Relaxed surfaces of BaRu2B2 (I4/mmm)

Miller indices refer to the conventional cell with roughly a = 4.0 Å, c = 11.2 Å. A slab's termination, or an adsorbate's site, needn't be the most stable one. Unless it was free, the lattice is the bulk crystal's, which may come from another functional.

A (100) slab (8 B, 4 Ba and 8 Ru atoms), relaxed in r2SCAN with the first 10 atoms held:
20
Lattice="4.0391 0 0 0 11.0835 0 0 0 21.8586" pbc="T T F"
B 2.02 2.215 9.92
Ru 0 2.771 9.92
Ba 2.02 5.542 9.92
Ru 0 8.313 9.92
B 2.02 8.868 9.92
Ba 0 0 11.939
Ru 2.02 2.771 11.939
B 0 3.326 11.939
B 0 7.757 11.939
Ru 2.02 8.313 11.939
Ba 0 0 7.678
Ru 2.02 2.723 7.988
B 0 3.257 7.976
B 0 7.826 7.976
Ru 2.02 8.361 7.988
B 2.02 2.284 13.883
Ru 0 2.819 13.871
Ru 0 8.265 13.871
B 2.02 8.799 13.883
Ba 2.02 5.542 14.181

A (100) slab (8 B, 4 Ba and 8 Ru atoms), relaxed in r2SCAN with the first 10 atoms held:
20
Lattice="4.0391 0 0 0 11.0835 0 0 0 21.8586" pbc="T T F"
Ba 0 0 6.428
Ru 2.02 2.723 6.738
B 0 3.257 6.726
B 0 7.826 6.726
Ru 2.02 8.361 6.738
B 2.02 2.215 8.67
Ru 0 2.771 8.67
Ba 2.02 5.542 8.67
Ru 0 8.313 8.67
B 2.02 8.868 8.67
Ru 2.02 2.877 10.636
Ru 2.02 8.206 10.636
B 0 3.463 10.686
B 0 7.621 10.686
Ba 0 0 11.032
B 2.02 2.337 12.574
Ru 0 2.863 12.59
Ru 0 8.22 12.59
B 2.02 8.746 12.574
Ba 2.02 5.542 12.978

A (100) slab with H added as an adsorbate (16 B, 8 Ba, 1 H and 16 Ru atoms), relaxed in r2SCAN with the first 20 atoms held:
41
Lattice="8.0782 0 0 0 11.0835 0 0 0 21.8586" pbc="T T F"
Ba 0 0 6.428
Ba 4.039 0 6.428
Ru 2.02 2.723 6.738
Ru 6.059 2.723 6.738
B 0 3.257 6.726
B 4.039 3.257 6.726
B 0 7.826 6.726
B 4.039 7.826 6.726
Ru 2.02 8.361 6.738
Ru 6.059 8.361 6.738
B 2.02 2.215 8.67
B 6.059 2.215 8.67
Ru 0 2.771 8.67
Ru 4.039 2.771 8.67
Ba 2.02 5.542 8.67
Ba 6.059 5.542 8.67
Ru 0 8.313 8.67
Ru 4.039 8.313 8.67
B 2.02 8.868 8.67
B 6.059 8.868 8.67
Ru 2.01 2.876 10.641
Ru 6.068 2.876 10.641
Ru 2.02 8.209 10.636
Ru 6.058 8.209 10.636
B 0 3.486 10.663
B 4.039 3.468 10.677
B 0 7.618 10.693
B 4.039 7.631 10.698
Ba 0 11.036 10.954
Ba 4.039 0.015 11.051
B 1.993 2.382 12.594
B 6.085 2.382 12.594
Ru 4.039 2.873 12.577
Ru 0 2.97 12.625
Ru 0 8.26 12.585
Ru 4.039 8.275 12.59
B 2.015 8.788 12.561
B 6.063 8.788 12.561
Ba 2.029 5.567 12.998
Ba 6.049 5.567 12.998
H 0 3.982 13.97

A (100) slab with H added as an adsorbate (16 B, 8 Ba, 1 H and 16 Ru atoms), relaxed in r2SCAN with the first 20 atoms held:
41
Lattice="8.0782 0 0 0 11.0835 0 0 0 21.8586" pbc="T T F"
Ba 0 0 6.428
Ba 4.039 0 6.428
Ru 2.02 2.723 6.738
Ru 6.059 2.723 6.738
B 0 3.257 6.726
B 4.039 3.257 6.726
B 0 7.826 6.726
B 4.039 7.826 6.726
Ru 2.02 8.361 6.738
Ru 6.059 8.361 6.738
B 2.02 2.215 8.67
B 6.059 2.215 8.67
Ru 0 2.771 8.67
Ru 4.039 2.771 8.67
Ba 2.02 5.542 8.67
Ba 6.059 5.542 8.67
Ru 0 8.313 8.67
Ru 4.039 8.313 8.67
B 2.02 8.868 8.67
B 6.059 8.868 8.67
Ru 6.06 2.884 10.632
Ru 2.021 8.2 10.635
Ru 6.059 8.198 10.636
Ru 2.02 2.848 10.665
B 0.006 3.456 10.667
B 4.035 3.457 10.68
B 0.002 7.613 10.685
B 4.04 7.617 10.686
Ba 4.045 11.08 11.006
Ba 8.072 11.059 10.979
B 2.042 2.335 12.646
B 6.08 2.323 12.579
Ru 8.055 2.83 12.575
Ru 4.072 2.878 12.585
Ru 0.003 8.223 12.588
Ru 4.041 8.229 12.588
B 6.061 8.749 12.569
B 2.021 8.755 12.568
Ba 2.027 5.559 12.963
Ba 6.085 5.555 13.01
H 1.197 1.906 13.566

A (100) slab with H added as an adsorbate (16 B, 8 Ba, 1 H and 16 Ru atoms), relaxed in r2SCAN with the first 20 atoms held:
41
Lattice="8.0782 0 0 0 11.0835 0 0 0 21.8586" pbc="T T F"
Ba 0 0 6.428
Ba 4.039 0 6.428
Ru 2.02 2.723 6.738
Ru 6.059 2.723 6.738
B 0 3.257 6.726
B 4.039 3.257 6.726
B 0 7.826 6.726
B 4.039 7.826 6.726
Ru 2.02 8.361 6.738
Ru 6.059 8.361 6.738
B 2.02 2.215 8.67
B 6.059 2.215 8.67
Ru 0 2.771 8.67
Ru 4.039 2.771 8.67
Ba 2.02 5.542 8.67
Ba 6.059 5.542 8.67
Ru 0 8.313 8.67
Ru 4.039 8.313 8.67
B 2.02 8.868 8.67
B 6.059 8.868 8.67
Ru 2.02 2.858 10.642
Ru 2.02 8.197 10.636
Ru 6.059 8.198 10.635
Ru 6.059 2.833 10.661
B 0.002 3.444 10.687
B 4.037 3.444 10.687
B 0 7.614 10.686
B 4.039 7.614 10.686
Ba 0.004 11.066 10.986
Ba 4.035 11.066 10.986
B 2.02 2.298 12.587
B 6.059 2.305 12.594
Ru 0.037 2.861 12.604
Ru 4.002 2.861 12.604
Ru 4.04 8.23 12.588
Ru 8.077 8.23 12.588
B 2.02 8.757 12.566
B 6.059 8.757 12.567
Ba 6.059 5.563 12.916
Ba 2.02 5.567 12.993
H 6.059 2.579 13.832

A (100) slab (16 B, 8 Ba and 16 Ru atoms), relaxed in HSE06+D4 with the first 20 atoms held:
40
Lattice="8.0782 0 0 0 11.0835 0 0 0 21.8586" pbc="T T F"
Ba 0 0 6.428
Ba 4.039 0 6.428
Ru 2.02 2.723 6.738
Ru 6.059 2.723 6.738
B 0 3.257 6.726
B 4.039 3.257 6.726
B 0 7.826 6.726
B 4.039 7.826 6.726
Ru 2.02 8.361 6.738
Ru 6.059 8.361 6.738
B 2.02 2.215 8.67
B 6.059 2.215 8.67
Ru 0 2.771 8.67
Ru 4.039 2.771 8.67
Ba 2.02 5.542 8.67
Ba 6.059 5.542 8.67
Ru 0 8.313 8.67
Ru 4.039 8.313 8.67
B 2.02 8.868 8.67
B 6.059 8.868 8.67
Ru 2.02 2.846 10.626
Ru 6.059 2.846 10.626
Ru 2.02 8.237 10.626
Ru 6.059 8.237 10.626
B 0 3.414 10.682
B 4.039 3.414 10.682
B 0 7.67 10.682
B 4.039 7.67 10.682
Ba 0 0 10.985
Ba 4.039 0 10.985
B 2.02 2.34 12.539
B 6.059 2.34 12.539
B 2.02 8.743 12.539
B 6.059 8.743 12.539
Ru 0 2.846 12.575
Ru 4.039 2.846 12.575
Ru 0 8.237 12.575
Ru 4.039 8.237 12.575
Ba 2.02 5.542 12.876
Ba 6.059 5.542 12.876

A (100) slab with H added as an adsorbate (16 B, 8 Ba, 1 H and 16 Ru atoms), relaxed in HSE06+D4 with the first 20 atoms held:
41
Lattice="8.0782 0 0 0 11.0835 0 0 0 21.8586" pbc="T T F"
Ba 0 0 6.428
Ba 4.039 0 6.428
Ru 2.02 2.723 6.738
Ru 6.059 2.723 6.738
B 0 3.257 6.726
B 4.039 3.257 6.726
B 0 7.826 6.726
B 4.039 7.826 6.726
Ru 2.02 8.361 6.738
Ru 6.059 8.361 6.738
B 2.02 2.215 8.67
B 6.059 2.215 8.67
Ru 0 2.771 8.67
Ru 4.039 2.771 8.67
Ba 2.02 5.542 8.67
Ba 6.059 5.542 8.67
Ru 0 8.313 8.67
Ru 4.039 8.313 8.67
B 2.02 8.868 8.67
B 6.059 8.868 8.67
Ru 6.057 2.872 10.612
Ru 2.024 8.238 10.625
Ru 6.063 8.238 10.627
Ru 2.02 2.839 10.654
B 0.002 3.426 10.652
B 4.04 3.422 10.665
B 0.005 7.668 10.682
B 4.044 7.672 10.682
Ba 8.076 11.07 10.949
Ba 4.044 0.003 10.962
B 6.119 2.31 12.523
B 6.068 8.746 12.54
B 2.029 8.75 12.539
B 2.055 2.35 12.603
Ru 8.071 2.839 12.557
Ru 4.107 2.858 12.568
Ru 0.01 8.243 12.576
Ru 4.047 8.246 12.576
Ba 2.067 5.574 12.843
Ba 6.13 5.563 12.891
H 1.303 2.248 13.68

A (100) slab with H added as an adsorbate (16 B, 8 Ba, 1 H and 16 Ru atoms), relaxed in HSE06+D4 with the first 20 atoms held:
41
Lattice="8.0782 0 0 0 11.0835 0 0 0 21.8586" pbc="T T F"
Ba 0 0 6.428
Ba 4.039 0 6.428
Ru 2.02 2.723 6.738
Ru 6.059 2.723 6.738
B 0 3.257 6.726
B 4.039 3.257 6.726
B 0 7.826 6.726
B 4.039 7.826 6.726
Ru 2.02 8.361 6.738
Ru 6.059 8.361 6.738
B 2.02 2.215 8.67
B 6.059 2.215 8.67
Ru 0 2.771 8.67
Ru 4.039 2.771 8.67
Ba 2.02 5.542 8.67
Ba 6.059 5.542 8.67
Ru 0 8.313 8.67
Ru 4.039 8.313 8.67
B 2.02 8.868 8.67
B 6.059 8.868 8.67
Ru 2.013 2.866 10.627
Ru 6.066 2.866 10.627
B 0 3.456 10.642
Ru 2.02 8.242 10.626
Ru 6.058 8.242 10.626
B 4.039 3.435 10.667
B 0 7.668 10.687
B 4.039 7.682 10.689
Ba 0 11.015 10.907
Ba 4.039 0.019 11.006
B 2.006 2.389 12.546
B 6.072 2.389 12.546
B 2.017 8.778 12.532
B 6.061 8.778 12.532
Ru 4.039 2.882 12.569
Ru 0 2.969 12.592
Ru 0 8.277 12.57
Ru 4.039 8.285 12.575
Ba 2.031 5.576 12.889
Ba 6.047 5.576 12.889
H 0 4.053 13.848
